Relaxed surfaces of CsNa2VS4 (I-42m)

Miller indices refer to the conventional cell with roughly a = 7.2 Å, c = 8.8 Å. A slab's termination, or an adsorbate's site, needn't be the most stable one. Unless it was free, the lattice is the bulk crystal's, which may come from another functional.

A (101) slab (6 Cs, 12 Na, 24 S and 6 V atoms), relaxed in r2SCAN with the first 22 atoms held:
48
Lattice="7.1557 0 0 0 11.3548 0 0 0 33.0479" pbc="T T F"
S 5.911 3.603 12.718
S 2.333 9.28 12.718
Cs 3.578 1.168 13.746
Cs 0 6.845 13.746
S 2.333 4.41 14.774
S 5.911 10.088 14.774
Na 0 2.879 15.135
Na 3.578 8.557 15.135
S 1.245 0.663 16.34
S 4.823 6.34 16.34
V 3.578 4.591 16.524
V 0 10.268 16.524
S 4.823 2.841 16.707
S 1.245 8.519 16.707
Na 3.578 0.625 17.913
Na 0 6.302 17.913
S 2.333 4.771 18.274
S 5.911 10.448 18.274
Cs 0 2.336 19.302
Cs 3.578 8.013 19.302
S 5.911 5.578 20.33
S 2.333 11.256 20.33
Cs 7.059 0.073 8.331
S 6.132 3.399 9.213
S 2.086 8.743 9.302
Na 0.156 6.623 9.711
Na 3.657 2.597 10.414
S 4.413 11.108 10.554
V 3.46 9.192 10.879
V 0.095 3.278 11.032
S 1.694 4.748 10.977
S 5.06 7.71 11.078
S 1.019 1.36 11.217
Na 6.811 10.291 12.07
Na 3.809 5.551 12.54
Na 0.231 9.308 20.508
Na 3.233 4.568 20.978
S 4.597 2.144 21.831
V 3.672 0.226 22.016
S 1.483 7.149 21.97
S 5.271 10.111 22.07
V 7.038 5.667 22.169
S 0.835 3.75 22.494
Na 0.079 0.907 22.634
Na 3.733 8.236 23.337
S 5.664 6.116 23.745
S 2.554 0.105 23.835
Cs 3.481 3.431 24.717

A (101) slab (3 Cs, 6 Na, 12 S and 3 V atoms), relaxed in r2SCAN with the first 10 atoms held:
24
Lattice="6.7107 0 0 2.8957 6.0538 0 0 0 32.0197" pbc="T T F"
S 7.222 3.08 12.718
Cs 3.815 2.404 13.746
S 4.631 5.676 14.774
Na 7.17 4.519 15.135
S 5.486 0.7 16.34
V 0.919 0.579 16.524
S 1.736 2.565 16.707
Na 4.275 2.694 17.913
S 4.326 5.484 18.274
Cs 7.63 4.808 19.302
Cs 9.34 6.014 8.448
S 7.282 3.324 9.142
Na 2.598 2.262 10.653
S 4.397 4.415 10.904
V 6.551 4.235 10.983
S 4.464 0.192 11.1
Na 0.104 0.218 12.741
S 6.029 1.955 19.84
Na 1.207 0.335 21.276
S 2.918 2.496 21.33
V 5.045 2.377 21.699
S 5.686 4.31 22.387
S 5.657 0.828 23.045
Na 8.287 4.066 23.19

A (100) slab (3 Cs, 6 Na, 12 S and 3 V atoms), relaxed in r2SCAN:
24
Lattice="7.1557 0 0 0 8.8164 0 0 0 26.0257" pbc="T T F"
S 6.132 3.036 8.035
S 1.024 5.78 8.035
Cs 0 0 9.332
V 0 4.408 9.281
Na 4.018 2.799 9.688
Na 3.138 6.017 9.688
S 1.433 3.338 10.564
S 5.723 5.479 10.564
S 4.857 1.232 11.79
S 2.299 7.585 11.79
V 3.578 0 13.013
Na 0 2.336 13.013
Cs 3.578 4.408 13.013
Na 0 6.48 13.013
S 2.299 1.232 14.236
S 4.857 7.585 14.236
S 5.723 3.338 15.461
S 1.433 5.479 15.461
Na 3.138 2.799 16.338
Na 4.018 6.017 16.338
Cs 0 0 16.694
V 0 4.408 16.745
S 1.024 3.036 17.991
S 6.132 5.78 17.991

A (301) slab (5 Cs, 10 Na, 20 S and 5 V atoms), relaxed in r2SCAN with the first 15 atoms held:
40
Lattice="7.1557 0 0 3.5778 13.7 0 0 0 28.6425" pbc="T T F"
Na 3.578 13.024 12.594
S 2.333 4.833 12.795
S 8.401 9.372 12.896
Cs 3.578 1.452 13.17
S 4.823 7.232 13.444
S 5.911 11.771 13.545
Na 7.156 3.58 13.746
V 3.578 5.707 14.321
Na 7.156 7.835 14.897
S 9.489 13.343 15.097
S 4.823 4.183 15.198
Cs 3.578 9.962 15.472
S 1.245 2.042 15.746
S 2.333 6.582 15.848
Na 7.156 12.09 16.048
S 6.276 1.46 7.849
Cs 4.085 12.179 8.507
S 8.188 4.222 8.642
V 7.241 2.504 9.431
Na 4.287 0.874 9.607
S 1.586 1.184 10.358
Na 3.109 3.883 10.383
S 5.972 10.024 10.455
S 5.761 3.076 10.949
Cs 7.057 6.624 10.876
S 8.531 12.343 11.08
Na 3.874 9.33 12.049
V 7.185 10.901 12.005
V 7.185 0.491 16.642
Na 3.812 2.102 16.846
S 5.639 7.676 17.173
S 4.898 12.698 17.403
S 8.192 10.186 17.738
Cs 7.13 4.71 18.021
S 5.978 1.199 18.265
Na 3.06 8.153 18.681
V 6.661 8.858 18.673
Na 10.096 11.791 19.143
S 5.118 9.901 19.718
S 7.723 7.53 19.938
